Relaxed structures from a DFT study of one Ag atom on free-standing monolayer 1T-PtS2 with two S vacancies, one in each face and as close as they can be

They can include metastable forms and reference structures, such as a clean host or a free molecule. Learned potentials proposed many of the starting structures, and made any amorphous part.

A slab (PtS2), relaxed in r2SCAN+rVV10:
3
Lattice="3.5236 0 0 -1.7618 3.0515 0 0 0 16" pbc="T T F"
S 0 0 6.754
Pt 0 2.034 8
S 1.762 1.017 9.246

A slab (AgPt16S30, net moment 1 μB), relaxed in r2SCAN+rVV10:
47
Lattice="14.0943 0 0 -7.0471 12.206 0 0 0 16" pbc="T T F"
S 0.84 2.486 6.526
S 4.397 2.541 6.543
S 7.922 2.545 6.55
S 11.455 2.517 6.535
S -0.884 5.582 6.501
S 2.646 5.587 6.518
S 6.163 5.591 6.55
S 9.68 5.591 6.537
S -2.656 8.653 6.501
S 0.889 8.653 6.493
S 4.443 8.692 6.531
S 7.905 8.665 6.536
S -4.476 11.694 6.526
S -0.887 11.707 6.518
S 2.7 11.711 6.531
Pt 2.609 1.509 7.739
Pt 0.87 4.558 7.746
Pt -0.882 7.63 7.737
Pt 2.656 7.645 7.746
Pt -2.667 10.684 7.747
Pt 0.9 10.687 7.746
Pt 6.149 1.522 7.79
Pt 9.708 1.524 7.793
Pt 13.218 1.478 7.775
Pt -2.634 4.561 7.769
Pt 4.391 4.568 7.79
Pt 7.926 4.578 7.797
Pt -4.416 7.648 7.769
Pt 6.172 7.649 7.793
Pt 4.446 10.707 7.82
Pt 7.887 10.711 7.775
S 4.36 0.492 9.018
S 7.929 0.504 9.014
S 11.509 0.503 9.015
S 2.604 3.533 9.018
S -0.863 3.606 9.039
S 6.158 3.557 9.046
S 9.7 3.562 9.037
S -2.638 6.616 8.995
S 0.877 6.618 8.989
S 4.399 6.618 9.015
S 7.932 6.623 9.038
S -4.357 9.658 9.04
S -0.879 9.66 8.989
S 2.622 9.653 8.999
S 6.188 9.719 9.015
Ag 0.886 0.514 9.507

A slab (AgPt16S30, net moment 1 μB), relaxed in r2SCAN+rVV10:
47
Lattice="14.0943 0 0 -7.0471 12.206 0 0 0 16" pbc="T T F"
S 1.33 2.667 6.491
S 11.011 2.623 6.601
Pt -0.875 2.272 6.698
S -0.899 5.659 6.722
S 4.5 2.532 6.942
S 9.596 5.643 6.908
S 2.746 5.655 6.861
S 7.907 8.583 6.932
S -2.674 8.651 6.902
S 0.896 8.662 6.892
S -4.483 11.656 6.927
S 7.875 2.496 7.004
S 6.169 5.578 6.954
S 4.446 8.683 6.967
S -0.89 11.692 6.991
S 2.687 11.671 6.975
Pt 0.945 4.597 7.928
Pt 11.389 4.58 7.981
Pt 2.608 1.483 8.074
Pt -0.885 7.624 8.097
Pt 9.695 1.503 8.193
Pt 4.404 4.554 8.183
Pt 7.908 4.564 8.203
Pt 2.657 7.634 8.156
Pt 6.171 7.628 8.217
Pt 9.68 7.628 8.195
Pt 7.913 10.626 8.174
Pt -2.687 10.662 8.179
Pt 0.893 10.66 8.2
Pt 6.148 1.487 8.279
Pt 4.42 10.662 8.278
S -0.838 3.289 8.718
Ag -0.014 0.796 8.945
S 2.565 3.534 9.307
S -2.6 6.548 9.34
S 0.848 6.545 9.311
S 11.488 0.448 9.446
S 4.281 0.474 9.45
S 9.736 3.569 9.372
S 4.39 6.6 9.433
S -0.894 9.623 9.419
S 2.622 9.628 9.434
S -4.412 9.656 9.428
S 7.955 0.458 9.509
S 6.15 3.547 9.482
S 7.929 6.597 9.46
S 6.199 9.678 9.457

A slab (AgPt16S30, net moment 1 μB), relaxed in r2SCAN+rVV10:
47
Lattice="14.0943 0 0 -7.0471 12.206 0 0 0 16" pbc="T T F"
Pt -0.9 2.014 6.28
S 1.14 2.678 6.784
S 11.183 2.653 6.86
S -0.888 5.583 7.029
S 4.475 2.549 7.111
S 2.697 5.612 7.088
S 9.66 5.6 7.133
S -2.664 8.621 7.089
S 0.898 8.631 7.09
S -4.519 11.671 7.094
S -0.888 11.681 7.138
S 2.724 11.661 7.144
S 7.909 2.513 7.165
S 6.181 5.6 7.175
S 7.899 8.647 7.197
S 4.463 8.686 7.194
Pt 2.564 1.481 8.238
Pt 0.896 4.553 8.233
Pt 11.463 4.535 8.287
Pt -0.879 7.606 8.317
Pt -2.691 10.66 8.331
Pt 6.152 1.491 8.414
Pt 9.748 1.504 8.353
Pt 4.399 4.547 8.384
Pt 7.932 4.556 8.406
Pt 2.657 7.62 8.366
Pt 9.69 7.613 8.389
Pt 0.897 10.658 8.36
Pt 7.906 10.713 8.43
Pt 6.183 7.643 8.458
Pt 4.424 10.68 8.505
Ag -0.315 1.026 8.822
S 2.585 3.494 9.531
S -0.831 3.556 9.518
S 4.284 0.484 9.579
S 7.958 0.471 9.637
S 11.488 0.488 9.616
S 9.736 3.532 9.594
S -2.606 6.565 9.58
S 0.862 6.554 9.557
S 4.394 6.589 9.643
S -0.898 9.645 9.576
S 2.627 9.636 9.611
S -4.439 9.687 9.574
S 6.159 3.53 9.651
S 7.951 6.587 9.672
S 6.196 9.706 9.72

A slab (AgPt16S30, net moment 1 μB), relaxed in r2SCAN+rVV10:
47
Lattice="14.0943 0 0 -7.0471 12.206 0 0 0 16" pbc="T T F"
S 0.918 2.434 5.92
S 11.542 2.462 5.945
S -0.833 5.527 5.925
S -2.621 8.601 5.918
S 0.931 8.598 5.91
S -4.455 11.662 5.934
S -0.841 11.662 5.944
S 4.485 2.498 5.966
S 7.993 2.5 5.999
S 2.683 5.516 5.951
S 6.254 5.528 6.001
S 9.727 5.54 5.982
S 4.496 8.646 5.969
S 7.949 8.63 5.968
S 2.758 11.643 5.957
Pt -0.714 1.359 7.138
Pt 2.641 1.451 7.122
Pt 6.2 1.469 7.225
Pt 9.791 1.455 7.203
Pt -2.571 4.51 7.184
Pt 0.934 4.5 7.173
Pt 4.445 4.514 7.212
Pt -4.378 7.615 7.198
Pt -0.838 7.581 7.153
Pt 2.703 7.583 7.162
Pt 6.228 7.609 7.226
Pt -2.641 10.643 7.152
Pt 0.944 10.63 7.166
Pt -6.196 10.75 7.182
Pt 7.976 4.532 7.267
Pt 4.494 10.614 7.273
S 4.387 0.446 8.423
S 8.001 0.444 8.438
S 11.631 0.457 8.397
S 2.663 3.462 8.428
S -2.592 6.572 8.416
S 0.923 6.573 8.414
S 4.446 6.569 8.442
S -0.845 9.612 8.401
S 2.649 9.581 8.431
S -4.374 9.658 8.419
S -0.831 3.519 8.461
S 6.199 3.502 8.49
S 9.805 3.478 8.48
S 7.981 6.59 8.485
S 6.256 9.679 8.453
Ag 11.58 2.384 10.09

A slab (Pt16S30), relaxed in r2SCAN+rVV10:
46
Lattice="14.0943 0 0 -7.0471 12.206 0 0 0 16" pbc="T T F"
S 0.851 2.451 6.714
S -0.893 5.569 6.71
S 2.645 5.582 6.75
S -2.672 8.652 6.71
S 0.886 8.652 6.714
S -4.502 11.722 6.714
S -0.892 11.71 6.749
S 11.509 2.468 6.812
S 4.421 2.555 6.779
S 7.947 2.55 6.807
S 6.179 5.611 6.807
S 9.685 5.595 6.793
S 4.447 8.703 6.779
S 7.889 8.737 6.812
S 2.711 11.71 6.779
Pt 2.592 1.499 7.921
Pt 0.865 4.527 7.947
Pt -0.891 7.626 7.944
Pt -2.697 10.696 7.947
Pt -0.799 1.381 8
Pt 6.15 1.523 8.027
Pt -2.622 4.54 8
Pt 4.391 4.569 8.028
Pt 2.652 7.64 7.973
Pt -4.428 7.669 8
Pt 0.893 10.687 7.973
Pt -6.253 10.828 7.999
Pt 9.74 1.514 8.053
Pt 7.934 4.583 8.057
Pt 6.179 7.683 8.054
Pt 4.452 10.71 8.08
S 4.332 0.499 9.221
S -0.846 3.473 9.188
S 2.596 3.506 9.222
S -2.642 6.615 9.207
S 0.864 6.598 9.194
S -4.465 9.742 9.188
S -0.904 9.659 9.194
S 2.623 9.655 9.22
S 7.936 0.5 9.251
S 11.545 0.488 9.287
S 6.158 3.558 9.287
S 9.716 3.557 9.29
S 4.398 6.627 9.251
S 7.936 6.64 9.29
S 6.193 9.759 9.287
